Relaxed structures from a DFT study of C2H2 adsorbed on Rh(111) precovered with 4.0 I per nm²

They can include metastable forms and reference structures, such as a clean host or a free molecule. Learned potentials proposed many of the starting structures, and made any amorphous part.

A slab (C2H2I4Rh64), relaxed in rev-vdW-DF2 with the first 32 atoms held:
72
Lattice="10.7803 0 0 -5.3901 9.336 0 0 0 22.5" pbc="T T F"
Rh 0 1.556 6
Rh 2.695 1.556 6
Rh 5.39 1.556 6
Rh 8.085 1.556 6
Rh -1.347 3.89 6
Rh 1.347 3.89 6
Rh 4.043 3.89 6
Rh 6.738 3.89 6
Rh -2.695 6.224 6
Rh 0 6.224 6
Rh 2.695 6.224 6
Rh 5.39 6.224 6
Rh -4.043 8.558 6
Rh -1.348 8.558 6
Rh 1.348 8.558 6
Rh 4.043 8.558 6
Rh 1.347 0.778 8.2
Rh 4.043 0.778 8.2
Rh 6.738 0.778 8.2
Rh 9.433 0.778 8.2
Rh 0 3.112 8.2
Rh 2.695 3.112 8.2
Rh 5.39 3.112 8.2
Rh 8.085 3.112 8.2
Rh -1.347 5.446 8.2
Rh 1.347 5.446 8.2
Rh 4.043 5.446 8.2
Rh 6.738 5.446 8.2
Rh -2.695 7.78 8.2
Rh 0 7.78 8.2
Rh 2.695 7.78 8.2
Rh 5.39 7.78 8.2
Rh 0.005 4.668 10.341
Rh 2.688 0.011 10.386
Rh 8.087 0.001 10.372
Rh 1.341 2.332 10.361
Rh 4.045 2.335 10.376
Rh 6.733 2.337 10.357
Rh 9.428 2.33 10.371
Rh -2.698 4.674 10.38
Rh 2.691 4.666 10.387
Rh 5.38 4.678 10.382
Rh -1.349 7 10.365
Rh 1.343 7.002 10.39
Rh 4.033 7.006 10.36
Rh 6.733 7.004 10.373
Rh -5.39 9.334 10.385
Rh -0.004 9.331 10.377
Rh 5.383 1.566 12.546
Rh 8.092 1.573 12.542
Rh 6.731 3.913 12.524
Rh -2.728 6.206 12.548
Rh 1.329 8.52 12.546
Rh -1.327 8.551 12.542
Rh -0.014 1.589 12.582
Rh 2.712 1.558 12.572
Rh -1.444 3.908 12.597
Rh 1.374 3.906 12.597
Rh 4.072 3.886 12.563
Rh -0.001 6.206 12.591
Rh 2.688 6.235 12.55
Rh 5.387 6.216 12.56
Rh -4.067 8.619 12.551
Rh 4.062 8.589 12.561
C -0.08 3.166 14.011
C -0.045 4.591 14.008
I 6.81 0.762 14.724
I 4.042 6.981 14.745
I -2.663 7.787 14.722
I 3.336 2.78 14.89
H -0.075 2.605 14.958
H -0.03 5.16 14.951

A slab (C2H2I4Rh64), relaxed in rev-vdW-DF2 with the first 32 atoms held:
72
Lattice="10.7803 0 0 -5.3901 9.336 0 0 0 22.5" pbc="T T F"
Rh 0 1.556 6
Rh 2.695 1.556 6
Rh 5.39 1.556 6
Rh 8.085 1.556 6
Rh -1.347 3.89 6
Rh 1.347 3.89 6
Rh 4.043 3.89 6
Rh 6.738 3.89 6
Rh -2.695 6.224 6
Rh 0 6.224 6
Rh 2.695 6.224 6
Rh 5.39 6.224 6
Rh -4.043 8.558 6
Rh -1.348 8.558 6
Rh 1.348 8.558 6
Rh 4.043 8.558 6
Rh 1.347 0.778 8.2
Rh 4.043 0.778 8.2
Rh 6.738 0.778 8.2
Rh 9.433 0.778 8.2
Rh 0 3.112 8.2
Rh 2.695 3.112 8.2
Rh 5.39 3.112 8.2
Rh 8.085 3.112 8.2
Rh -1.347 5.446 8.2
Rh 1.347 5.446 8.2
Rh 4.043 5.446 8.2
Rh 6.738 5.446 8.2
Rh -2.695 7.78 8.2
Rh 0 7.78 8.2
Rh 2.695 7.78 8.2
Rh 5.39 7.78 8.2
Rh -1.35 2.345 10.371
Rh 1.351 2.339 10.378
Rh 4.047 2.332 10.358
Rh 6.74 2.331 10.38
Rh -2.697 4.677 10.376
Rh 0 4.679 10.361
Rh 2.691 4.672 10.365
Rh 5.381 4.669 10.36
Rh -1.347 7.008 10.387
Rh 1.343 7.009 10.375
Rh 4.032 7 10.383
Rh 6.728 6.995 10.393
Rh -5.386 9.332 10.377
Rh -2.696 9.334 10.373
Rh -0.01 9.333 10.362
Rh 2.691 9.332 10.367
Rh 0.051 1.562 12.54
Rh 2.7 1.596 12.512
Rh 8.07 1.597 12.543
Rh 6.76 3.879 12.524
Rh 0.024 6.239 12.549
Rh 4.033 8.566 12.54
Rh 5.387 1.598 12.555
Rh -1.363 3.914 12.557
Rh 1.363 3.879 12.569
Rh 4.042 3.87 12.584
Rh -2.716 6.213 12.567
Rh 2.697 6.24 12.603
Rh -4.042 8.569 12.565
Rh -1.344 8.583 12.555
Rh 1.354 8.559 12.556
Rh 5.377 6.206 12.691
C 4.538 4.888 14.216
C 3.866 6.101 14.222
I 5.436 0.079 14.745
I 9.461 0.825 14.719
I 0.039 4.709 14.742
I -3.447 7.351 14.865
H 5.105 4.451 15.049
H 3.794 6.8 15.064

A slab (C2H2I4Rh64), relaxed in rev-vdW-DF2 with the first 32 atoms held:
72
Lattice="10.7803 0 0 -5.3901 9.336 0 0 0 22.5" pbc="T T F"
Rh 0 1.556 6
Rh 2.695 1.556 6
Rh 5.39 1.556 6
Rh 8.085 1.556 6
Rh -1.347 3.89 6
Rh 1.347 3.89 6
Rh 4.043 3.89 6
Rh 6.738 3.89 6
Rh -2.695 6.224 6
Rh 0 6.224 6
Rh 2.695 6.224 6
Rh 5.39 6.224 6
Rh -4.043 8.558 6
Rh -1.348 8.558 6
Rh 1.348 8.558 6
Rh 4.043 8.558 6
Rh 1.347 0.778 8.2
Rh 4.043 0.778 8.2
Rh 6.738 0.778 8.2
Rh 9.433 0.778 8.2
Rh 0 3.112 8.2
Rh 2.695 3.112 8.2
Rh 5.39 3.112 8.2
Rh 8.085 3.112 8.2
Rh -1.347 5.446 8.2
Rh 1.347 5.446 8.2
Rh 4.043 5.446 8.2
Rh 6.738 5.446 8.2
Rh -2.695 7.78 8.2
Rh 0 7.78 8.2
Rh 2.695 7.78 8.2
Rh 5.39 7.78 8.2
Rh 2.698 0.011 10.365
Rh 5.384 0.005 10.383
Rh 8.079 0.002 10.358
Rh 1.34 2.338 10.358
Rh 4.039 2.341 10.362
Rh 6.734 2.337 10.364
Rh 9.428 2.34 10.359
Rh -0.006 4.673 10.379
Rh 2.687 4.667 10.405
Rh 5.386 4.662 10.36
Rh 8.088 4.659 10.392
Rh -1.357 7.019 10.396
Rh 1.337 6.998 10.378
Rh 4.041 6.996 10.368
Rh 6.736 6.996 10.376
Rh 5.389 9.333 10.377
Rh 0.001 1.502 12.532
Rh 8.067 1.553 12.513
Rh -2.713 6.234 12.548
Rh -4.078 8.545 12.515
Rh 1.357 8.565 12.539
Rh 4.077 8.569 12.543
Rh 2.68 1.568 12.574
Rh 5.404 1.552 12.586
Rh 6.737 3.847 12.568
Rh -1.38 3.867 12.551
Rh 1.369 3.878 12.564
Rh 4.02 3.889 12.565
Rh -0.005 6.229 12.567
Rh 2.675 6.196 12.552
Rh 5.403 6.226 12.56
Rh -1.359 8.585 12.771
C 3.318 0.698 14.23
C 4.707 0.683 14.24
I 0.001 2.962 14.722
I 5.413 4.634 14.744
I 2.729 7.84 14.729
I -1.401 6.566 14.848
H 2.656 0.442 15.069
H 5.347 0.424 15.093

A slab (C2H2I4Rh64), relaxed in rev-vdW-DF2 with the first 32 atoms held:
72
Lattice="10.7803 0 0 -5.3901 9.336 0 0 0 22.5" pbc="T T F"
Rh 0 1.556 6
Rh 2.695 1.556 6
Rh 5.39 1.556 6
Rh 8.085 1.556 6
Rh -1.347 3.89 6
Rh 1.347 3.89 6
Rh 4.043 3.89 6
Rh 6.738 3.89 6
Rh -2.695 6.224 6
Rh 0 6.224 6
Rh 2.695 6.224 6
Rh 5.39 6.224 6
Rh -4.043 8.558 6
Rh -1.348 8.558 6
Rh 1.348 8.558 6
Rh 4.043 8.558 6
Rh 1.347 0.778 8.2
Rh 4.043 0.778 8.2
Rh 6.738 0.778 8.2
Rh 9.433 0.778 8.2
Rh 0 3.112 8.2
Rh 2.695 3.112 8.2
Rh 5.39 3.112 8.2
Rh 8.085 3.112 8.2
Rh -1.347 5.446 8.2
Rh 1.347 5.446 8.2
Rh 4.043 5.446 8.2
Rh 6.738 5.446 8.2
Rh -2.695 7.78 8.2
Rh 0 7.78 8.2
Rh 2.695 7.78 8.2
Rh 5.39 7.78 8.2
Rh 2.696 0.005 10.367
Rh 5.387 0.01 10.383
Rh 8.08 0.008 10.36
Rh -1.344 2.331 10.359
Rh 1.345 2.344 10.362
Rh 4.034 2.334 10.375
Rh 6.732 2.336 10.365
Rh 0.001 4.67 10.373
Rh 2.69 4.665 10.387
Rh 5.38 4.662 10.361
Rh 8.082 4.663 10.378
Rh -1.343 7.001 10.377
Rh 1.348 7.014 10.393
Rh 4.034 6.999 10.376
Rh 6.727 6.999 10.371
Rh -5.387 9.335 10.381
Rh -1.38 3.866 12.512
Rh 4.041 3.862 12.549
Rh -2.676 6.176 12.54
Rh 4.063 8.545 12.524
Rh -4.086 8.55 12.543
Rh -1.36 8.562 12.539
Rh -0.038 1.538 12.555
Rh 5.376 1.546 12.603
Rh 2.697 1.55 12.556
Rh 8.102 1.567 12.584
Rh 1.327 3.875 12.555
Rh 6.755 3.882 12.569
Rh -0.009 6.218 12.565
Rh 2.693 6.248 12.567
Rh 5.361 6.226 12.556
Rh 1.356 8.578 12.691
C 6.079 0.603 14.221
C 7.466 0.63 14.217
I 1.302 2.256 14.744
I 5.374 4.614 14.742
I -2.722 7.731 14.719
I 1.343 6.315 14.865
H 5.438 0.314 15.064
H 8.125 0.359 15.052

A slab (C2H2I4Rh64), relaxed in rev-vdW-DF2 with the first 32 atoms held:
72
Lattice="10.7803 0 0 -5.3901 9.336 0 0 0 22.5" pbc="T T F"
Rh 0 1.556 6
Rh 2.695 1.556 6
Rh 5.39 1.556 6
Rh 8.085 1.556 6
Rh -1.347 3.89 6
Rh 1.347 3.89 6
Rh 4.043 3.89 6
Rh 6.738 3.89 6
Rh -2.695 6.224 6
Rh 0 6.224 6
Rh 2.695 6.224 6
Rh 5.39 6.224 6
Rh -4.043 8.558 6
Rh -1.348 8.558 6
Rh 1.348 8.558 6
Rh 4.043 8.558 6
Rh 1.347 0.778 8.2
Rh 4.043 0.778 8.2
Rh 6.738 0.778 8.2
Rh 9.433 0.778 8.2
Rh 0 3.112 8.2
Rh 2.695 3.112 8.2
Rh 5.39 3.112 8.2
Rh 8.085 3.112 8.2
Rh -1.347 5.446 8.2
Rh 1.347 5.446 8.2
Rh 4.043 5.446 8.2
Rh 6.738 5.446 8.2
Rh -2.695 7.78 8.2
Rh 0 7.78 8.2
Rh 2.695 7.78 8.2
Rh 5.39 7.78 8.2
Rh -0.004 0.013 10.375
Rh 2.699 0.003 10.379
Rh 5.392 0.004 10.366
Rh -1.35 2.339 10.355
Rh 1.353 2.336 10.373
Rh 4.04 2.341 10.363
Rh 6.731 2.342 10.382
Rh -2.696 4.667 10.367
Rh 0.004 4.68 10.38
Rh 2.687 4.678 10.406
Rh 5.379 4.675 10.375
Rh -1.36 7.002 10.382
Rh 1.342 7.011 10.37
Rh 4.053 6.995 10.36
Rh 6.727 7.004 10.357
Rh 2.68 9.332 10.368
Rh 8.079 1.571 12.52
Rh -1.376 3.893 12.538
Rh 6.74 3.864 12.536
Rh -2.715 6.238 12.54
Rh -4.048 8.583 12.507
Rh -1.369 8.556 12.541
Rh 0.003 1.526 12.553
Rh 2.697 1.532 12.561
Rh 5.427 1.541 12.562
Rh 1.353 3.914 12.556
Rh 4.027 3.881 12.553
Rh -0.027 6.214 12.567
Rh 2.664 6.179 12.627
Rh 5.358 6.247 12.636
Rh 1.38 8.576 12.604
Rh 4.091 8.624 12.589
C 3.945 7.046 14.037
C 2.782 7.86 14.022
I 4.061 2.306 14.745
I -0.048 3.082 14.719
I 6.974 5.229 14.797
I -0.564 7.539 14.851
H 4.391 6.764 14.999
H 2.34 8.195 14.97
